Relaxed structures from a DFT study of these cases:
- tetrakis(dimethylamido)hafnium adsorbed on a full inhibitor layer of (diethylamino)trimethylsilane (bound by SiMe3(NEt2) + H* → SiC3H9* + C4H11N; 2.5 per nm²) on amorphous HfO2 with 6.7 OH per nm²
- the reaction Hf(NMe2)4 → HfC8H24N4(H)* (in which the surface's O-H bond parts, with what it took from the surface in brackets; Hf(NMe2)4 = tetrakis(dimethylamido)hafnium) at a full inhibitor layer of (diethylamino)trimethylsilane (bound by SiMe3(NEt2) + H* → SiC3H9* + C4H11N; 2.5 per nm²) on amorphous HfO2 with 6.7 OH per nm²
- the reaction O-H* + Hf(NMe2)4 → O-Hf(NMe2)3* + HNMe2 (Hf(NMe2)4 = tetrakis(dimethylamido)hafnium) at a full inhibitor layer of (diethylamino)trimethylsilane (bound by SiMe3(NEt2) + H* → SiC3H9* + C4H11N; 2.5 per nm²) on amorphous HfO2 with 6.7 OH per nm²
- the reaction O-[C3H9Si]* + Hf(NMe2)4 → O-Hf(NMe2)3* + [C3H9Si]NMe2 (Hf(NMe2)4 = tetrakis(dimethylamido)hafnium) at a full inhibitor layer of (diethylamino)trimethylsilane (bound by SiMe3(NEt2) + H* → SiC3H9* + C4H11N; 2.5 per nm²) on amorphous HfO2 with 6.7 OH per nm²
- tetrakis(dimethylamido)hafnium adsorbed on a full inhibitor layer of (diethylamino)trimethylsilane (bound by SiMe3(NEt2) + H* → SiC3H9* + C4H11N; 2.5 per nm²), less one molecule per cell, on amorphous HfO2 with 6.7 OH per nm²
- the reaction O-H* + Hf(NMe2)4 → O-Hf(NMe2)3* + HNMe2 (Hf(NMe2)4 = tetrakis(dimethylamido)hafnium) at a full inhibitor layer of (diethylamino)trimethylsilane (bound by SiMe3(NEt2) + H* → SiC3H9* + C4H11N; 2.5 per nm²), less one molecule per cell, on amorphous HfO2 with 6.7 OH per nm²
- the reaction Hf(NMe2)4 → HfC8H24N4(H)* (in which the surface's O-H bond parts, with what it took from the surface in brackets; Hf(NMe2)4 = tetrakis(dimethylamido)hafnium) at a full inhibitor layer of (diethylamino)trimethylsilane (bound by SiMe3(NEt2) + H* → SiC3H9* + C4H11N; 2.5 per nm²), less one molecule per cell, on amorphous HfO2 with 6.7 OH per nm²
- the reaction O-[C3H9Si]* + Hf(NMe2)4 → O-Hf(NMe2)3* + [C3H9Si]NMe2 (Hf(NMe2)4 = tetrakis(dimethylamido)hafnium) at a full inhibitor layer of (diethylamino)trimethylsilane (bound by SiMe3(NEt2) + H* → SiC3H9* + C4H11N; 2.5 per nm²), less one molecule per cell, on amorphous HfO2 with 6.7 OH per nm²

They can include metastable forms and reference structures, such as a clean host or a free molecule. Learned potentials proposed many of the starting structures, and made any amorphous part.

A slab (C14H54Hf29N4O63Si2), relaxed in r2SCAN+rVV10 with the first 49 atoms held:
166
Lattice="11.0452 0 0 -0.3012 10.8186 0 0 0 32.5" pbc="T T F"
H 3.936 6.808 6
O 4.147 7.473 6.655
H 0.503 1.544 7.021
H 2.618 3.776 7.005
O 1.034 0.885 7.479
O 1.971 3.436 7.627
H 6.892 8.544 7.691
O 1.544 9.102 7.869
O 9.528 8.735 8.066
Hf 3.057 7.979 8.209
H 4.377 10.627 8.22
O 2.018 6.307 8.3
O 4.565 9.685 8.312
O 6.901 8.257 8.61
Hf -0.088 9.996 8.559
O 10.165 4.413 8.75
Hf 2.333 1.742 8.914
O 4.261 1.958 8.916
Hf 1.026 4.792 8.981
H 6.879 6.044 8.958
O 9.872 0.572 9.287
O 6.962 5.309 9.578
O 7.571 2.533 9.751
Hf 8.725 8.243 9.782
O 1.72 0.124 9.932
Hf 5.617 9.168 10.042
O 1.548 3.061 10.13
Hf 8.717 4.309 10.109
O 3.958 7.954 10.117
Hf 5.618 2.347 10.356
O 9.403 6.454 10.389
O 10.53 9.066 10.431
O 5.564 0.263 10.567
Hf 8.797 1.012 10.78
O 7.66 9.826 10.836
O 0.983 5.385 10.872
O 5.046 4.194 10.951
O 6.887 7.56 10.973
O 9.74 2.813 11.216
Hf 6.206 5.764 11.69
O 1.466 8.172 11.661
Hf 0.733 10.249 11.7
Hf -0.152 6.857 11.828
Hf 0.517 3.438 11.92
O 7.726 4.499 11.956
O 4.279 2.079 12.061
O 6.846 1.814 12.203
Hf 3.387 7.977 12.179
O 5.192 9.052 12.168
O 9.973 0.176 12.255
O 1.002 1.494 12.35
O 4.181 6.123 12.352
Hf 5.158 0.299 12.629
O 10.289 5.045 12.6
O 2.787 10.185 12.552
Hf 7.383 8.704 12.743
Hf 4.043 3.954 12.823
O 9.407 8.106 12.791
O 2.073 4.001 13.156
O 6.75 6.896 13.472
O 6.703 10.471 13.479
Hf 7.488 3.153 13.589
O 5.809 4.315 13.613
O 0.448 9.912 13.733
O 0.381 6.885 13.926
Hf 10.787 1.075 13.989
O -0.056 3.163 14.213
O 3.003 8.108 14.243
O 8.86 1.75 14.265
O 4.47 0.061 14.528
Hf 10.233 5.159 14.585
Hf 10.14 8.614 14.744
O 8.29 4.706 14.83
O 7.942 8.778 14.84
Hf 2.251 10.08 14.759
O 3.874 2.792 14.859
O 6.543 1.902 15.041
H 5.787 4.883 14.97
Hf 7.895 0.161 15.138
O 1.554 1.235 15.088
Hf 1.875 3.338 15.116
O 3.225 5.227 15.135
Hf 7.428 6.705 15.371
Hf 1.908 6.817 15.378
O 9.615 10.544 15.376
O 9.462 6.851 15.614
O 0.762 5.045 15.82
O 5.877 5.333 15.89
O 0.999 8.637 15.87
Hf 4.855 1.428 15.954
O 6.507 0.009 16.698
O 3.108 10.763 16.69
Hf 4.183 4.845 16.909
O 6.656 7.678 16.951
H 6.06 9.922 17.021
O 2.554 3.439 17.175
O 2.918 6.576 17.215
H 0.015 1.65 17.297
O 5.133 2.949 17.448
H 2.828 0.019 17.452
H 10.432 3.304 17.509
H 6.049 7.208 17.536
H 10.373 9.273 17.454
H 6.04 3.078 17.748
H 8.623 9.097 17.785
C -0.045 2.5 17.985
H 2.968 7.069 18.038
H 10.558 6.796 18.098
C 9.603 9.32 18.236
H 7.777 4.53 18.367
Si 1.652 3.066 18.527
H 8.837 6.782 18.48
O 4.953 5.605 18.595
H 9.583 10.355 18.596
H 10.431 2.165 18.859
C 9.828 7.02 18.89
H 1.747 8.631 18.93
H 1.086 5.411 19.049
H 3.564 1.641 19.25
H 2.048 0.709 19.287
N 9.905 8.4 19.315
H 7.136 3.265 19.441
C 7.415 4.323 19.38
C 2.496 1.689 19.478
C 1.542 4.585 19.596
H 7.018 7.686 19.554
H 10.014 6.347 19.732
H 3.111 9.514 19.651
C 2.357 8.732 19.833
H 2.531 4.905 19.936
Si 5.976 5.44 19.863
H 2.919 7.791 19.989
H 8.265 4.456 20.056
H 8.52 1.025 20.413
C 6.599 7.12 20.39
H 0.934 4.383 20.483
H 2.398 1.857 20.553
H 5.782 7.708 20.82
H 7.929 10.155 20.855
H 4.622 3.691 20.984
N 1.522 9.039 20.971
H 7.384 7.033 21.147
Hf 10.53 9.053 21.115
C 8.681 0.274 21.205
H 10.634 2.123 21.219
C 5.079 4.636 21.292
N 10.09 0.095 21.501
H 4.287 5.281 21.683
H 0.413 6.364 21.888
C 10.704 1.315 21.967
H 8.113 0.604 22.089
H 5.766 4.42 22.115
H 2.991 10.089 22.082
H 0.717 1.155 22.184
C 2.306 9.233 22.173
H 9.946 5.595 22.406
H 2.919 8.348 22.411
C 10.646 6.421 22.62
N 9.996 7.713 22.564
H 10.224 1.689 22.884
H 1.657 9.419 23.037
H 8.194 7.07 23.473
H 8.478 8.819 23.497
H 0.037 6.226 23.612
C 8.97 7.846 23.573
H 9.382 7.758 24.59

A slab (C6H30Hf28O63Si2), relaxed in r2SCAN+rVV10 with the first 49 atoms held:
129
Lattice="11.0452 0 0 -0.3012 10.8186 0 0 0 30" pbc="T T F"
H 3.936 6.808 6
O 4.147 7.473 6.655
H 0.503 1.544 7.021
H 2.618 3.776 7.005
O 1.034 0.885 7.479
O 1.971 3.436 7.627
H 6.892 8.544 7.691
O 1.544 9.102 7.87
O 9.528 8.735 8.066
Hf 3.057 7.979 8.209
H 4.377 10.627 8.22
O 2.018 6.307 8.3
O 4.565 9.685 8.312
O 6.901 8.257 8.61
Hf -0.088 9.996 8.559
O 10.165 4.413 8.75
Hf 2.333 1.742 8.914
O 4.261 1.958 8.916
Hf 1.026 4.792 8.981
H 6.879 6.044 8.958
O 9.872 0.572 9.287
O 6.962 5.309 9.578
O 7.571 2.533 9.751
Hf 8.725 8.243 9.782
O 1.72 0.124 9.932
Hf 5.617 9.168 10.042
O 1.548 3.061 10.13
Hf 8.717 4.309 10.109
O 3.958 7.954 10.117
Hf 5.618 2.347 10.356
O 9.403 6.454 10.389
O 10.53 9.066 10.431
O 5.564 0.263 10.567
Hf 8.797 1.012 10.78
O 7.66 9.826 10.836
O 0.983 5.385 10.872
O 5.046 4.194 10.951
O 6.887 7.56 10.973
O 9.74 2.813 11.216
Hf 6.206 5.764 11.69
O 1.466 8.172 11.661
Hf 0.733 10.249 11.7
Hf -0.152 6.857 11.828
Hf 0.517 3.438 11.92
O 7.726 4.499 11.956
O 4.279 2.079 12.061
O 6.846 1.814 12.203
Hf 3.387 7.977 12.179
O 5.192 9.052 12.168
O 9.966 0.175 12.262
O 0.995 1.491 12.349
O 4.181 6.122 12.35
Hf 5.164 0.3 12.628
O 10.291 5.045 12.601
O 2.786 10.185 12.551
Hf 7.388 8.704 12.741
Hf 4.043 3.958 12.819
O 9.409 8.103 12.789
O 2.076 3.984 13.153
O 6.755 6.896 13.473
O 6.704 10.47 13.48
Hf 7.494 3.15 13.592
O 5.811 4.309 13.605
O 0.446 9.914 13.732
O 0.379 6.886 13.926
Hf 10.788 1.072 13.994
O -0.058 3.164 14.214
O 3 8.111 14.242
O 8.863 1.743 14.271
O 4.468 0.068 14.525
Hf 10.23 5.163 14.587
Hf 10.147 8.613 14.75
O 8.29 4.705 14.823
O 7.949 8.781 14.832
Hf 2.25 10.082 14.753
O 3.884 2.81 14.904
H 5.796 4.89 14.937
O 6.548 1.9 15.045
Hf 7.901 0.152 15.141
O 1.56 1.237 15.081
Hf 1.872 3.341 15.117
O 3.218 5.233 15.11
Hf 7.424 6.716 15.376
Hf 1.905 6.822 15.38
O 9.623 10.537 15.401
O 9.461 6.854 15.63
O 0.762 5.049 15.816
O 5.879 5.336 15.863
O 0.989 8.639 15.87
Hf 4.865 1.416 15.963
O 3.099 10.762 16.688
O 6.208 10.808 16.692
Hf 4.191 4.826 16.872
O 6.608 7.728 16.909
H 6.076 9.892 16.996
O 2.526 3.468 17.18
O 2.945 6.571 17.201
H 0.066 1.548 17.334
H 10.397 3.176 17.317
H 2.781 0.049 17.415
O 5.115 2.926 17.468
H 5.997 7.253 17.487
H 6 3.03 17.831
C 10.971 2.464 17.916
H 7.728 4.285 17.914
H 3.042 7.079 18.009
H 8.259 5.921 18.285
Si 1.55 3.181 18.5
O 5.007 5.607 18.528
C 7.833 5.013 18.725
H 10.356 2.205 18.784
H 0.78 5.51 18.783
H 2.325 0.925 19.258
H 8.577 4.62 19.424
C 1.275 4.775 19.422
C 2.408 1.953 19.617
Si 6.22 5.409 19.611
H 3.47 2.189 19.714
H 2.221 5.203 19.767
H 6.715 7.81 19.9
H 5.737 3.046 20.252
H 0.648 4.607 20.302
H 1.967 1.972 20.617
C 6.441 6.992 20.571
C 5.793 4.005 20.772
H 5.519 7.272 21.087
H 4.823 4.176 21.247
H 7.229 6.9 21.323
H 6.538 3.906 21.566

A slab (C6H30Hf28O63Si2), relaxed in r2SCAN+rVV10 with the first 49 atoms held:
129
Lattice="11.0452 0 0 -0.3012 10.8186 0 0 0 30" pbc="T T F"
H 3.936 6.808 6
O 4.147 7.473 6.655
H 0.503 1.544 7.021
H 2.618 3.776 7.005
O 1.034 0.885 7.479
O 1.971 3.436 7.627
H 6.892 8.544 7.691
O 1.544 9.102 7.87
O 9.528 8.735 8.066
Hf 3.057 7.979 8.209
H 4.377 10.627 8.22
O 2.018 6.307 8.3
O 4.565 9.685 8.312
O 6.901 8.257 8.61
Hf -0.088 9.996 8.559
O 10.165 4.413 8.75
Hf 2.333 1.742 8.914
O 4.261 1.958 8.916
Hf 1.026 4.792 8.981
H 6.879 6.044 8.958
O 9.872 0.572 9.287
O 6.962 5.309 9.578
O 7.571 2.533 9.751
Hf 8.725 8.243 9.782
O 1.72 0.124 9.932
Hf 5.617 9.168 10.042
O 1.548 3.061 10.13
Hf 8.717 4.309 10.109
O 3.958 7.954 10.117
Hf 5.618 2.347 10.356
O 9.403 6.454 10.389
O 10.53 9.066 10.431
O 5.564 0.263 10.567
Hf 8.797 1.012 10.78
O 7.66 9.826 10.836
O 0.983 5.385 10.872
O 5.046 4.194 10.951
O 6.887 7.56 10.973
O 9.74 2.813 11.216
Hf 6.206 5.764 11.69
O 1.466 8.172 11.661
Hf 0.733 10.249 11.7
Hf -0.152 6.857 11.828
Hf 0.517 3.438 11.92
O 7.726 4.499 11.956
O 4.279 2.079 12.061
O 6.846 1.814 12.203
Hf 3.387 7.977 12.179
O 5.192 9.052 12.168
O 9.968 0.176 12.261
O 0.997 1.492 12.35
O 4.18 6.122 12.349
Hf 5.158 0.298 12.629
O 10.291 5.044 12.601
O 2.786 10.188 12.552
Hf 7.385 8.704 12.742
Hf 4.044 3.954 12.823
O 9.409 8.104 12.792
O 2.074 3.995 13.151
O 6.751 6.897 13.473
O 6.702 10.47 13.481
Hf 7.492 3.151 13.59
O 5.812 4.314 13.609
O 0.446 9.914 13.732
O 0.381 6.886 13.924
Hf 10.788 1.071 13.994
O -0.057 3.162 14.213
O 3.002 8.112 14.243
O 8.862 1.745 14.272
O 4.471 0.061 14.53
Hf 10.233 5.162 14.586
Hf 10.146 8.613 14.749
O 8.292 4.707 14.829
O 7.946 8.78 14.835
Hf 2.248 10.086 14.758
O 3.879 2.799 14.869
H 5.792 4.893 14.948
O 6.547 1.904 15.043
Hf 7.899 0.155 15.141
O 1.559 1.235 15.082
Hf 1.874 3.342 15.112
O 3.221 5.23 15.119
Hf 7.432 6.713 15.375
Hf 1.906 6.824 15.377
O 9.621 10.537 15.4
O 9.468 6.853 15.628
O 0.766 5.047 15.815
O 5.879 5.339 15.873
O 0.992 8.641 15.869
Hf 4.859 1.427 15.955
O 6.508 0.003 16.695
O 3.099 10.778 16.693
Hf 4.188 4.842 16.887
O 6.659 7.69 16.946
H 6.069 9.916 17.021
O 2.545 3.452 17.171
O 2.933 6.582 17.203
H 0.034 1.581 17.303
H 10.4 3.226 17.345
H 2.784 0.075 17.421
O 5.137 2.952 17.447
H 6.049 7.222 17.53
H 6.05 3.089 17.727
C 10.97 2.484 17.912
H 3.021 7.089 18.011
H 7.811 4.785 18.053
Si 1.576 3.142 18.492
O 4.972 5.615 18.558
H 10.366 2.214 18.784
H 0.868 5.476 18.843
H 7.485 3.414 19.13
C 7.59 4.504 19.088
H 2.138 0.827 19.258
C 2.415 1.844 19.549
H 3.502 1.933 19.488
C 1.356 4.718 19.459
H 7.132 7.655 19.61
H 8.478 4.747 19.679
Si 6.079 5.414 19.75
H 2.317 5.116 19.796
H 0.739 4.544 20.344
C 6.605 7.089 20.382
H 2.13 1.955 20.599
H 5.738 7.676 20.696
H 5.002 3.429 20.767
C 5.323 4.409 21.131
H 7.271 6.995 21.244
H 4.449 4.909 21.556
H 6.038 4.245 21.941

A slab (C6H30Hf28O63Si2), relaxed in r2SCAN+rVV10 with the first 49 atoms held:
129
Lattice="11.0452 0 0 -0.3012 10.8186 0 0 0 30" pbc="T T F"
H 3.936 6.808 6
O 4.147 7.473 6.655
H 0.503 1.544 7.021
H 2.618 3.776 7.005
O 1.034 0.885 7.479
O 1.971 3.436 7.627
H 6.892 8.544 7.691
O 1.544 9.102 7.87
O 9.528 8.735 8.066
Hf 3.057 7.979 8.209
H 4.377 10.627 8.22
O 2.018 6.307 8.3
O 4.565 9.685 8.312
O 6.901 8.257 8.61
Hf -0.088 9.996 8.559
O 10.165 4.413 8.75
Hf 2.333 1.742 8.914
O 4.261 1.958 8.916
Hf 1.026 4.792 8.981
H 6.879 6.044 8.958
O 9.872 0.572 9.287
O 6.962 5.309 9.578
O 7.571 2.533 9.751
Hf 8.725 8.243 9.782
O 1.72 0.124 9.932
Hf 5.617 9.168 10.042
O 1.548 3.061 10.13
Hf 8.717 4.309 10.109
O 3.958 7.954 10.117
Hf 5.618 2.347 10.356
O 9.403 6.454 10.389
O 10.53 9.066 10.431
O 5.564 0.263 10.567
Hf 8.797 1.012 10.78
O 7.66 9.826 10.836
O 0.983 5.385 10.872
O 5.046 4.194 10.951
O 6.887 7.56 10.973
O 9.74 2.813 11.216
Hf 6.206 5.764 11.69
O 1.466 8.172 11.661
Hf 0.733 10.249 11.7
Hf -0.152 6.857 11.828
Hf 0.517 3.438 11.92
O 7.726 4.499 11.956
O 4.279 2.079 12.061
O 6.846 1.814 12.203
Hf 3.387 7.977 12.179
O 5.192 9.052 12.168
O 9.967 0.175 12.261
O 0.996 1.491 12.349
O 4.18 6.121 12.347
Hf 5.163 0.299 12.628
O 10.291 5.044 12.601
O 2.787 10.185 12.55
Hf 7.388 8.704 12.741
Hf 4.044 3.958 12.819
O 9.409 8.103 12.789
O 2.077 3.981 13.153
O 6.754 6.896 13.472
O 6.703 10.47 13.479
Hf 7.494 3.149 13.592
O 5.811 4.308 13.606
O 0.446 9.914 13.732
O 0.378 6.887 13.925
Hf 10.789 1.072 13.994
O -0.058 3.164 14.215
O 3 8.111 14.242
O 8.864 1.743 14.27
O 4.467 0.069 14.526
Hf 10.23 5.163 14.586
Hf 10.147 8.612 14.75
O 8.29 4.706 14.822
O 7.949 8.78 14.833
Hf 2.25 10.083 14.754
O 3.886 2.812 14.912
H 5.798 4.887 14.937
O 6.55 1.9 15.047
Hf 7.902 0.152 15.14
O 1.561 1.237 15.081
Hf 1.872 3.342 15.119
O 3.217 5.232 15.107
Hf 7.425 6.714 15.375
Hf 1.905 6.822 15.38
O 9.623 10.537 15.401
O 9.462 6.854 15.631
O 0.762 5.05 15.816
O 5.882 5.333 15.864
O 0.99 8.639 15.87
Hf 4.867 1.414 15.966
O 3.1 10.762 16.689
O 6.21 10.805 16.691
Hf 4.191 4.821 16.869
O 6.61 7.724 16.91
H 6.078 9.888 16.993
O 2.522 3.471 17.181
O 2.947 6.57 17.197
H 0.06 1.564 17.333
H 10.386 3.19 17.33
H 2.782 0.049 17.416
O 5.111 2.921 17.474
H 5.995 7.248 17.484
C 10.965 2.475 17.922
H 5.99 3.027 17.852
H 7.728 4.217 18.008
H 3.041 7.072 18.009
H 8.231 5.882 18.277
Si 1.545 3.194 18.502
O 4.998 5.599 18.53
H 10.355 2.21 18.791
C 7.819 4.996 18.772
H 0.782 5.527 18.776
H 2.331 0.944 19.267
C 1.274 4.792 19.417
H 8.567 4.658 19.495
C 2.401 1.974 19.628
Si 6.199 5.422 19.63
H 3.459 2.219 19.737
H 2.221 5.218 19.762
H 6.699 7.83 19.86
H 5.703 3.08 20.327
H 0.647 4.626 20.296
C 6.415 7.03 20.549
H 1.949 1.989 20.623
C 5.752 4.053 20.822
H 5.487 7.326 21.045
H 4.775 4.236 21.277
H 7.191 6.959 21.314
H 6.484 3.975 21.63

A slab (C14H54Hf29N4O63Si2), relaxed in r2SCAN+rVV10 with the first 49 atoms held:
166
Lattice="11.0452 0 0 -0.3012 10.8186 0 0 0 32.5" pbc="T T F"
H 3.936 6.808 6
O 4.147 7.473 6.655
H 0.503 1.544 7.021
H 2.618 3.776 7.005
O 1.034 0.885 7.479
O 1.971 3.436 7.627
H 6.892 8.544 7.691
O 1.544 9.102 7.869
O 9.528 8.735 8.066
Hf 3.057 7.979 8.209
H 4.377 10.627 8.22
O 2.018 6.307 8.3
O 4.565 9.685 8.312
O 6.901 8.257 8.61
Hf -0.088 9.996 8.559
O 10.165 4.413 8.75
Hf 2.333 1.742 8.914
O 4.261 1.958 8.916
Hf 1.026 4.792 8.981
H 6.879 6.044 8.958
O 9.872 0.572 9.287
O 6.962 5.309 9.578
O 7.571 2.533 9.751
Hf 8.725 8.243 9.782
O 1.72 0.124 9.932
Hf 5.617 9.168 10.042
O 1.548 3.061 10.13
Hf 8.717 4.309 10.109
O 3.958 7.954 10.117
Hf 5.618 2.347 10.356
O 9.403 6.454 10.389
O 10.53 9.066 10.431
O 5.564 0.263 10.567
Hf 8.797 1.012 10.78
O 7.66 9.826 10.836
O 0.983 5.385 10.872
O 5.046 4.194 10.951
O 6.887 7.56 10.973
O 9.74 2.813 11.216
Hf 6.206 5.764 11.69
O 1.466 8.172 11.661
Hf 0.733 10.249 11.7
Hf -0.152 6.857 11.828
Hf 0.517 3.438 11.92
O 7.726 4.499 11.956
O 4.279 2.079 12.061
O 6.846 1.814 12.203
Hf 3.387 7.977 12.179
O 5.192 9.052 12.168
O 9.941 0.165 12.26
O 0.977 1.468 12.322
O 4.183 6.116 12.339
Hf 5.186 0.305 12.646
O 10.271 5.038 12.57
O 2.786 10.183 12.566
Hf 4.054 3.993 12.805
O 9.399 8.104 12.809
Hf 7.385 8.695 12.754
O 2.103 3.879 13.133
O 6.757 6.873 13.49
O 6.711 10.45 13.497
Hf 7.478 3.133 13.603
O 5.792 4.291 13.661
O 0.437 9.889 13.719
O 0.382 6.855 13.894
Hf 10.755 1.058 13.962
O -0.071 3.15 14.148
O 3.03 8.089 14.236
O 8.857 1.762 14.319
Hf 10.211 5.137 14.547
O 4.484 0.017 14.552
Hf 2.243 10.067 14.738
O 8.254 4.719 14.836
Hf 10.148 8.608 14.769
O 7.907 8.733 14.883
O 1.541 1.209 15.044
O 6.515 1.854 14.975
H 5.764 4.965 15.034
O 3.216 5.162 15.003
Hf 1.846 3.288 15.104
Hf 7.899 0.126 15.191
O 3.902 2.807 15.198
Hf 1.918 6.759 15.321
Hf 7.449 6.693 15.391
O 9.624 10.522 15.354
O 9.464 6.818 15.575
O 0.746 5.019 15.746
O 1.005 8.594 15.829
Hf 4.964 1.299 16.032
O 5.832 5.411 15.955
H 10.754 2.161 16.726
O 3.034 10.801 16.696
Hf 4.102 4.604 16.818
O 6.428 10.76 16.829
O 2.853 6.369 17.135
O 2.328 3.473 17.189
H 2.654 0.26 17.318
H 10.015 3.675 17.299
O 6.913 7.618 17.252
H 4.558 8.437 17.256
O 5.005 2.752 17.553
C 10.617 2.813 17.595
H 10.718 7.511 17.614
H 0.178 9.794 17.638
H 6.267 7.053 17.698
H 7.336 1.977 17.938
H 2.755 6.633 18.051
H 10.346 0.179 18.184
H 9.183 6.902 18.238
H 3.101 8.711 18.213
N 9.327 9.017 18.165
H 4.714 10.48 18.229
H 10.034 2.222 18.299
H 5.556 2.79 18.339
C 9.919 7.699 18.341
C 4.185 8.568 18.27
C 10.404 9.986 18.344
Si 1.199 3.279 18.385
Hf 7.329 9.549 18.531
O 4.531 5.209 18.681
H 7.31 4.438 18.776
H 0.658 5.647 18.772
H 4.407 7.673 18.854
N 4.832 9.725 18.896
H 1.551 0.895 18.952
C 7.629 1.904 18.986
H 8.383 2.675 19.171
N 8.119 0.592 19.313
H 10.386 7.615 19.336
C 1.776 1.849 19.437
C 1.014 4.827 19.4
H 7.364 6.073 19.403
H -0.218 9.923 19.362
H 2.852 1.907 19.607
H 6.777 2.189 19.632
C 7.116 5.043 19.665
H 3.002 10.231 19.835
H 1.962 5.123 19.859
Si 5.302 5.013 20.105
C 4.061 10.104 20.089
H 0.283 4.679 20.2
H 9.822 1.367 20.298
H 8.704 7.217 20.344
H 1.281 1.825 20.411
H 4.795 2.542 20.36
H 4.735 0.22 20.504
C 8.956 0.715 20.496
H 7.799 4.729 20.457
N 7.3 8.795 20.496
H 4.143 9.327 20.845
H 9.035 10.565 20.816
H 5.364 7.335 20.907
C 4.767 3.44 20.978
C 8.221 7.843 21.084
H 8.41 1.168 21.336
H 3.741 3.549 21.341
C 4.896 6.415 21.262
H 3.816 6.569 21.34
H 6.217 10.433 21.273
C 6.694 9.514 21.603
H 9.014 8.356 21.658
H 5.405 3.259 21.847
H 7.706 7.175 21.793
H 5.956 8.91 22.153
H 5.274 6.217 22.269
H 7.462 9.797 22.339

A slab (C12H47Hf29N3O63Si2), relaxed in r2SCAN+rVV10 with the first 49 atoms held:
156
Lattice="11.0452 0 0 -0.3012 10.8186 0 0 0 32.5" pbc="T T F"
H 3.936 6.808 6
O 4.147 7.473 6.655
H 0.503 1.544 7.021
H 2.618 3.776 7.005
O 1.034 0.885 7.479
O 1.971 3.436 7.627
H 6.892 8.544 7.691
O 1.544 9.102 7.869
O 9.528 8.735 8.066
Hf 3.057 7.979 8.209
H 4.377 10.627 8.22
O 2.018 6.307 8.3
O 4.565 9.685 8.312
O 6.901 8.257 8.61
Hf -0.088 9.996 8.559
O 10.165 4.413 8.75
Hf 2.333 1.742 8.914
O 4.261 1.958 8.916
Hf 1.026 4.792 8.981
H 6.879 6.044 8.958
O 9.872 0.572 9.287
O 6.962 5.309 9.578
O 7.571 2.533 9.751
Hf 8.725 8.243 9.782
O 1.72 0.124 9.932
Hf 5.617 9.168 10.042
O 1.548 3.061 10.13
Hf 8.717 4.309 10.109
O 3.958 7.954 10.117
Hf 5.618 2.347 10.356
O 9.403 6.454 10.389
O 10.53 9.066 10.431
O 5.564 0.263 10.567
Hf 8.797 1.012 10.78
O 7.66 9.826 10.836
O 0.983 5.385 10.872
O 5.046 4.194 10.951
O 6.887 7.56 10.973
O 9.74 2.813 11.216
Hf 6.206 5.764 11.69
O 1.466 8.172 11.661
Hf 0.733 10.249 11.7
Hf -0.152 6.857 11.828
Hf 0.517 3.438 11.92
O 7.726 4.499 11.956
O 4.279 2.079 12.061
O 6.846 1.814 12.203
Hf 3.387 7.977 12.179
O 5.192 9.052 12.168
O 9.964 0.176 12.257
O 0.998 1.487 12.338
O 4.186 6.12 12.351
Hf 5.176 0.301 12.638
O 10.277 5.042 12.588
O 2.787 10.188 12.565
Hf 7.387 8.694 12.746
Hf 4.056 3.959 12.823
O 9.403 8.108 12.803
O 2.092 3.977 13.145
O 6.758 6.878 13.484
O 6.72 10.461 13.455
Hf 7.478 3.157 13.587
O 5.799 4.316 13.656
O 0.442 9.901 13.726
O 0.376 6.87 13.913
Hf 10.785 1.072 13.978
O -0.046 3.165 14.181
O 3.013 8.089 14.235
O 8.875 1.789 14.279
O 4.508 0.002 14.545
Hf 10.226 5.154 14.57
Hf 2.253 10.074 14.749
O 8.265 4.728 14.834
Hf 10.142 8.612 14.765
O 3.875 2.749 14.948
O 7.914 8.75 14.869
O 6.516 1.868 14.963
Hf 7.905 0.177 15.121
O 1.552 1.217 15.064
Hf 1.868 3.321 15.107
H 5.746 4.928 15.079
O 3.214 5.176 15.139
Hf 7.436 6.69 15.374
Hf 1.914 6.793 15.356
O 9.615 10.537 15.367
O 9.458 6.836 15.602
O 0.753 5.043 15.793
O 0.999 8.614 15.841
Hf 4.895 1.382 15.963
O 5.836 5.393 15.985
O 3.1 10.769 16.676
O 6.471 10.804 16.783
H 10.786 1.804 16.912
Hf 4.108 4.769 16.961
O 6.753 7.664 17.112
O 2.432 3.441 17.19
H 10.179 3.457 17.207
O 2.921 6.569 17.184
H 2.816 0.058 17.432
O 5.096 2.889 17.455
C 10.709 2.61 17.648
H 6.159 7.147 17.674
H 0.076 9.278 17.718
H 4.363 8.873 17.95
H 5.89 2.978 17.993
H 2.94 7.047 18.017
H 10.273 7.031 18.057
H 10.14 10.66 18.234
Hf 7.226 9.594 18.253
Si 1.321 3.077 18.385
N 9.157 8.805 18.353
C 10.363 9.612 18.437
H 10.081 2.216 18.455
H 8.609 6.783 18.598
C 9.478 7.434 18.703
O 4.587 5.336 18.808
H 1.569 0.662 18.851
H 0.621 5.368 18.869
H 6.305 1.26 19.024
C 4.386 8.888 19.044
H 7.665 2.392 19.243
H 3.038 1.54 19.347
C 1.948 1.578 19.315
H 3.877 7.98 19.406
H -0.221 9.552 19.437
H 3.769 9.745 19.368
N 8.116 0.32 19.508
C 1.091 4.576 19.457
N 5.741 8.985 19.537
C 7.215 1.444 19.603
H 9.833 7.352 19.745
H 2.037 4.962 19.836
H 7.381 4.961 20.046
H 4.988 2.627 20.211
H 1.586 1.564 20.346
H 0.444 4.36 20.312
H 6.889 6.633 20.343
Si 4.934 5.134 20.402
H 9.809 1.182 20.474
C 9.076 0.362 20.585
H 6.901 1.621 20.641
C 6.724 5.596 20.648
H 9.331 10.247 20.649
C 4.616 3.365 20.92
H 3.543 3.197 21.037
C 5.793 9.188 20.97
H 3.573 7.132 21.21
H 6.826 9.297 21.302
H 5.244 10.094 21.275
H 5.36 8.345 21.522
H 8.576 0.522 21.553
C 3.83 6.131 21.551
H 7.032 5.495 21.692
H 2.896 5.6 21.746
H 5.083 3.161 21.888
H 4.338 6.241 22.514
